Relaxed structures: R-3m CuRhO2(01-12) on F-43m SiC(100)

2 cells of CuRhO2(01-12) on 4 of SiC(100), with [01-1-1] along [01-1]; the film is strained by +3.2% and +0.1% in the plane and −2.1% along its normal. The learned potential PET-MAD placed the film on the substrate, for up to three pairs of terminations. DFT then relaxed up to 6 Å on each side of the interface, with the rest of the substrate held and the rest of the film rigid, and the same atoms of each slab alone.

The interface (36 C, 18 Cu, 36 O, 18 Rh and 36 Si atoms), relaxed in r2SCAN+rVV10:
144
Lattice="0 6.1523 0 -6.1523 0 0 0 0 56" pbc="T T F"
Si -4.624 1.548 7.263
Si -1.548 4.625 7.263
C -4.614 0.67 8.903
C -4.614 2.413 8.906
C -1.538 3.746 8.903
C -1.538 5.489 8.906
Si -3.078 0.002 9.843
Si 0 0.004 9.843
Si -3.076 3.081 9.843
Si -0.002 3.078 9.843
C -2.994 1.541 10.947
C -0.082 1.541 10.949
C -6.071 4.617 10.947
C -3.158 4.617 10.949
Si -4.615 1.541 12.01
Si -1.539 4.617 12.01
Si -1.538 1.54 12.08
Si -4.615 4.616 12.08
C -4.615 0.017 13.129
C -4.615 3.063 13.13
C -1.538 3.093 13.129
C -1.538 6.139 13.13
Si -3.076 0 14.215
Si 0 0 14.215
Si -3.076 3.076 14.215
Si 0 3.076 14.215
C -3.076 1.538 15.303
C 0 1.538 15.303
C -3.076 4.614 15.303
C 0 4.614 15.303
Si -4.614 1.538 16.39
Si -1.538 1.538 16.39
Si -4.614 4.614 16.39
Si -1.538 4.614 16.39
C -4.614 0 17.478
C -1.538 0 17.478
C -4.614 3.076 17.478
C -1.538 3.076 17.478
Si -3.076 0 18.566
Si 0 0 18.566
Si -3.076 3.076 18.566
Si 0 3.076 18.566
C -3.076 1.538 19.653
C 0 1.538 19.653
C -3.076 4.614 19.653
C 0 4.614 19.653
Si -4.614 1.538 20.741
Si -1.538 1.538 20.741
Si -4.614 4.614 20.741
Si -1.538 4.614 20.741
C -4.62 3.077 21.83
C -1.533 3.077 21.829
C -4.619 6.151 21.829
C -1.533 6.151 21.829
Si -3.076 3.081 22.905
Si 0 3.088 22.933
Si -3.076 6.137 22.903
Si 0 6.145 22.931
C -3.076 1.53 23.968
C 0 1.542 24.025
C -3.076 4.607 23.991
C 0 4.618 24.039
Si -4.57 1.519 25.088
Si -1.582 1.519 25.088
Si -4.58 4.626 25.127
Si -1.571 4.626 25.126
C -4.548 3.082 26.175
C -1.604 3.082 26.175
C -4.582 6.149 26.182
C -1.57 6.149 26.182
Si 0.001 2.762 26.743
Si -3.076 0.293 27.06
Cu 0 5.835 27.399
O -6.151 1.71 28.058
O -3.075 1.564 28.201
Rh -4.574 2.992 28.443
Rh -1.576 2.992 28.443
O -6.151 4.311 28.837
O -3.075 4.26 28.946
Cu -3.074 6.103 29.311
O -4.618 2.716 30.54
O -1.53 2.716 30.54
Rh -6.15 4.012 30.925
Rh -3.074 3.97 30.973
Cu -4.606 0.964 31.103
Cu -1.542 0.964 31.102
O -4.617 5.301 31.431
O -1.532 5.301 31.431
O -6.147 3.622 32.951
O -3.071 3.622 32.951
Cu -6.147 1.827 33.442
Cu -3.071 1.827 33.442
Rh -4.613 4.904 33.446
Rh -1.536 4.904 33.446
O -3.077 0.033 33.939
O -0.001 0.033 33.939
O -4.609 4.439 35.438
O -1.533 4.439 35.438
Cu -4.609 2.643 35.928
Cu -1.533 2.643 35.928
Rh -6.151 5.72 35.933
Rh -3.075 5.72 35.933
O -4.615 0.85 36.426
O -1.539 0.85 36.426
O -6.147 5.255 37.925
O -3.071 5.255 37.925
Rh -4.613 0.385 38.419
Rh -1.536 0.385 38.419
Cu -6.147 3.46 38.416
Cu -3.071 3.46 38.416
O -3.077 1.666 38.913
O -0.001 1.666 38.913
O -4.609 6.072 40.412
O -1.533 6.072 40.412
Rh -6.151 1.202 40.906
Rh -3.075 1.202 40.906
Cu -4.609 4.277 40.902
Cu -1.533 4.277 40.902
O -4.615 2.483 41.4
O -1.539 2.483 41.4
O -6.147 0.737 42.899
O -3.071 0.737 42.899
Rh -4.613 2.018 43.393
Rh -1.536 2.018 43.393
Cu -6.147 5.094 43.389
Cu -3.071 5.094 43.389
O -3.077 3.3 43.887
O -0.001 3.3 43.887
O -4.612 1.63 45.41
O -1.536 1.63 45.41
Rh -6.15 2.908 45.898
Rh -3.074 2.908 45.898
Cu -4.611 6.008 45.967
Cu -1.535 6.008 45.967
O -4.611 4.183 46.384
O -1.535 4.183 46.384
O -6.147 2.523 47.912
O -3.071 2.523 47.912
Cu -6.145 0.687 48.172
Cu -3.069 0.687 48.172
Rh -4.609 3.89 48.35
Rh -1.533 3.89 48.35
O -6.148 5.115 48.737
O -3.071 5.115 48.737

The strained slab of R-3m CuRhO2(01-12) alone (18 Cu, 36 O and 18 Rh atoms), relaxed in r2SCAN+rVV10:
72
Lattice="0 6.1523 0 -6.1523 0 0 0 0 34.56" pbc="T T F"
O -6.15 1.804 6.98
O -3.074 1.804 6.98
Rh -4.612 3.026 7.363
Rh -1.536 3.026 7.363
Cu -6.15 0.078 7.546
Cu -3.074 0.078 7.546
O -6.15 4.393 7.801
O -3.074 4.393 7.801
O -4.611 2.734 9.327
O -1.535 2.735 9.327
Cu -4.612 0.902 9.722
Cu -1.534 0.902 9.723
Rh -6.149 4.008 9.803
Rh -3.073 4.008 9.803
O -4.611 5.283 10.296
O -1.535 5.283 10.296
O -6.146 3.611 11.813
O -3.07 3.611 11.813
Cu -6.145 1.816 12.304
Cu -3.069 1.816 12.304
Rh -4.611 4.893 12.308
Rh -1.535 4.893 12.308
O -6.151 0.022 12.801
O -3.075 0.022 12.801
O -4.608 4.428 14.3
O -1.532 4.428 14.3
Cu -4.607 2.633 14.791
Cu -1.531 2.633 14.791
Rh -6.149 5.71 14.795
Rh -3.073 5.71 14.795
O -4.613 0.839 15.288
O -1.537 0.839 15.288
O -6.146 5.245 16.787
O -3.07 5.245 16.787
Rh -4.611 0.374 17.282
Rh -1.535 0.374 17.282
Cu -6.145 3.45 17.278
Cu -3.069 3.45 17.278
O -6.151 1.656 17.775
O -3.075 1.656 17.775
O -4.608 6.062 19.274
O -1.532 6.062 19.274
Rh -6.149 1.191 19.769
Rh -3.073 1.191 19.769
Cu -4.607 4.267 19.765
Cu -1.531 4.267 19.765
O -4.613 2.473 20.262
O -1.537 2.473 20.262
O -6.146 0.726 21.761
O -3.07 0.726 21.761
Rh -4.611 2.008 22.256
Rh -1.535 2.008 22.256
Cu -6.145 5.083 22.251
Cu -3.069 5.083 22.251
O -6.151 3.29 22.749
O -3.075 3.29 22.749
O -4.61 1.619 24.272
O -1.534 1.619 24.272
Rh -6.149 2.897 24.761
Rh -3.073 2.897 24.761
Cu -4.61 5.997 24.829
Cu -1.534 5.997 24.829
O -4.61 4.172 25.246
O -1.534 4.172 25.246
O -6.146 2.513 26.774
O -3.07 2.513 26.774
Cu -6.143 0.676 27.034
Cu -3.067 0.676 27.034
Rh -4.608 3.88 27.212
Rh -1.531 3.88 27.212
O -6.146 5.104 27.6
O -3.07 5.104 27.6

The interface (36 C, 18 Cu, 36 O, 18 Rh and 36 Si atoms), relaxed in r2SCAN+rVV10:
144
Lattice="0 6.1523 0 -6.1523 0 0 0 0 56" pbc="T T F"
C -4.616 0.035 7.467
C -1.54 3.111 7.467
Si -5.89 0.003 8.626
Si -3.343 0.005 8.624
Si -2.813 3.08 8.626
Si -0.267 3.081 8.624
C -3.073 1.54 9.675
C -0.004 1.541 9.675
C -6.149 4.617 9.675
C -3.08 4.617 9.675
Si -1.538 1.529 10.775
Si -4.614 1.551 10.773
Si -4.614 4.606 10.775
Si -1.538 4.627 10.773
C -4.616 0.002 11.848
C -1.54 3.078 11.848
C -1.538 0.002 11.853
C -4.614 3.078 11.853
Si -3.078 0 12.944
Si 0 0 12.945
Si -3.076 3.077 12.945
Si -0.002 3.076 12.944
C -3.076 1.538 14.023
C 0 1.538 14.023
C -3.076 4.614 14.023
C 0 4.614 14.023
Si -4.614 1.538 15.111
Si -1.538 1.538 15.111
Si -4.614 4.614 15.111
Si -1.538 4.614 15.111
C -4.614 0 16.198
C -1.538 0 16.198
C -4.614 3.076 16.198
C -1.538 3.076 16.198
Si -3.076 0 17.286
Si 0 0 17.286
Si -3.076 3.076 17.286
Si 0 3.076 17.286
C -3.076 1.538 18.374
C 0 1.538 18.374
C -3.076 4.614 18.374
C 0 4.614 18.374
Si -4.614 1.538 19.461
Si -1.538 1.538 19.461
Si -4.614 4.614 19.461
Si -1.538 4.614 19.461
C -4.614 0 20.549
C -1.538 0 20.549
C -4.614 3.076 20.549
C -1.538 3.076 20.549
Si -3.069 0.01 21.628
Si -3.069 3.074 21.637
Si -0.008 6.147 21.645
Si -0.003 3.071 21.653
C -3.064 1.534 22.722
C -0.01 1.522 22.735
C -3.061 4.628 22.694
C -0.007 4.614 22.749
Si -4.61 1.538 23.799
Si -1.54 1.509 23.848
Si -4.569 4.645 23.789
Si -1.573 4.607 23.837
C -4.617 3.101 24.802
C -4.532 0.017 24.901
C -1.616 3.041 24.93
C -1.528 6.122 24.965
Si -6.115 3.487 25.892
Si -6.035 0.081 25.991
Si -3.204 2.928 26.023
Si -3.017 6.024 26.119
C -0.239 1.849 26.565
C -3.416 4.443 26.998
O -5.407 0.07 27.672
O -2.159 0.171 27.745
Rh -3.742 1.44 28.029
Cu -5.08 4.334 28.033
Rh -0.686 1.425 28.285
Cu -2.264 4.548 28.542
O -5.272 2.604 28.808
O -2.24 2.647 28.81
O -3.784 0.891 30.285
O -0.714 0.877 30.396
Rh -5.304 2.164 30.775
Rh -2.258 2.171 30.777
Cu -3.749 5.279 30.796
Cu -0.756 5.253 30.835
O -3.782 3.479 31.249
O -0.71 3.461 31.254
O -5.323 1.771 32.768
O -2.247 1.771 32.768
Rh -3.788 3.053 33.263
Rh -0.712 3.053 33.263
Cu -5.322 6.128 33.259
Cu -2.246 6.128 33.259
O -5.328 4.334 33.756
O -2.252 4.334 33.756
O -3.785 2.588 35.255
O -0.708 2.588 35.255
Cu -3.784 0.793 35.745
Cu -0.708 0.793 35.745
Rh -5.326 3.87 35.75
Rh -2.25 3.87 35.75
O -3.79 5.151 36.243
O -0.714 5.151 36.243
O -5.323 3.405 37.742
O -2.247 3.405 37.742
Cu -5.322 1.61 38.233
Cu -2.246 1.61 38.233
Rh -3.788 4.686 38.236
Rh -0.712 4.686 38.236
O -5.328 5.968 38.73
O -2.252 5.968 38.73
O -3.785 4.221 40.229
O -0.708 4.221 40.229
Cu -3.784 2.426 40.719
Cu -0.708 2.426 40.719
Rh -5.326 5.503 40.723
Rh -2.25 5.503 40.723
O -3.79 0.633 41.217
O -0.714 0.633 41.217
O -5.323 5.038 42.716
O -2.247 5.038 42.716
Rh -3.788 0.168 43.21
Rh -0.712 0.168 43.21
Cu -5.322 3.243 43.206
Cu -2.246 3.243 43.206
O -5.328 1.449 43.704
O -2.252 1.449 43.704
O -3.787 5.931 45.227
O -0.711 5.931 45.227
Rh -5.326 1.057 45.715
Rh -2.249 1.057 45.715
Cu -3.787 4.157 45.784
Cu -0.71 4.157 45.784
O -3.787 2.332 46.201
O -0.711 2.332 46.201
O -5.323 0.672 47.729
O -2.247 0.672 47.729
Cu -5.32 4.989 47.989
Cu -2.244 4.989 47.989
Rh -3.784 2.04 48.167
Rh -0.708 2.04 48.167
O -5.323 3.264 48.554
O -2.247 3.264 48.554
